Relaxed crystal structures

Zr2Ni7 (C2/m), relaxed in PBE:
{"group": "C2/m", "cell": {"a": 4.696, "b": 8.231, "c": 6.303, "beta": 106.11}, "sites": [["Zr", "4i", 0.1077, 0, 0.7718], ["Ni", "2d", 0, 0.5, 0.5], ["Ni", "4f", 0.25, 0.25, 0.5], ["Ni", "8j", 0.1273, 0.3344, 0.8438]]}

ZrNi3 (R-3m), relaxed in PBE:
{"group": "R-3m", "cell": {"a": 5.318, "c": 19.376}, "sites": [["Zr", "3a", 0, 0, 0], ["Zr", "6c", 0, 0, 0.2184], ["Ni", "9e", 0.5, 0, 0], ["Ni", "18h", 0.4881, 0.5119, 0.2234]]}

ZrNi3 (P63/mmc), relaxed in PBE:
{"group": "P6_3/mmc", "cell": {"a": 5.315, "c": 8.62}, "sites": [["Zr", "2a", 0, 0, 0], ["Zr", "2c", "1/3", "2/3", 0.25], ["Ni", "6g", 0.5, 0, 0], ["Ni", "6h", 0.8219, 0.6438, 0.25]]}

ZrNi3 (R-3m), relaxed in PBE:
{"group": "R-3m", "cell": {"a": 5.311, "c": 32.377}, "sites": [["Zr", "3a", 0, 0, 0], ["Zr", "6c", 0, 0, 0.1306], ["Zr", "6c", 0, 0, 0.4007], ["Ni", "9e", 0.5, 0, 0], ["Ni", "18h", 0.5002, 0.4998, 0.1343], ["Ni", "18h", 0.4879, 0.5121, 0.3998]]}

ZrNi (I4/m), no spin, relaxed in PBE:
{"group": "I4/m", "cell": {"a": 10.044, "c": 6.554}, "sites": [["Zr", "2a", 0, 0, 0], ["Zr", "2b", 0, 0, 0.5], ["Zr", "8h", 0.2776, 0.0931, 0], ["Zr", "8h", 0.3078, 0.0949, 0.5], ["Ni", "4d", 0, 0.5, 0.25], ["Ni", "16i", 0.1099, 0.2124, 0.2854]]}

ZrNi3 (Pmmn), relaxed in PBE:
{"group": "Pmmn", "origin": 2, "cell": {"a": 5.277, "b": 4.197, "c": 4.808}, "sites": [["Zr", "2a", 0.25, 0.25, 0.6434], ["Ni", "2b", 0.25, 0.75, 0.285], ["Ni", "4f", 0.0096, 0.25, 0.1507]]}

ZrNi3 (R-3m), relaxed in PBE:
{"group": "R-3m", "cell": {"a": 5.31, "c": 25.918}, "sites": [["Zr", "6c", 0, 0, 0.1278], ["Zr", "6c", 0, 0, 0.2901], ["Ni", "18h", 0.488, 0.512, 0.124], ["Ni", "18h", 0.5017, 0.4983, 0.2921]]}
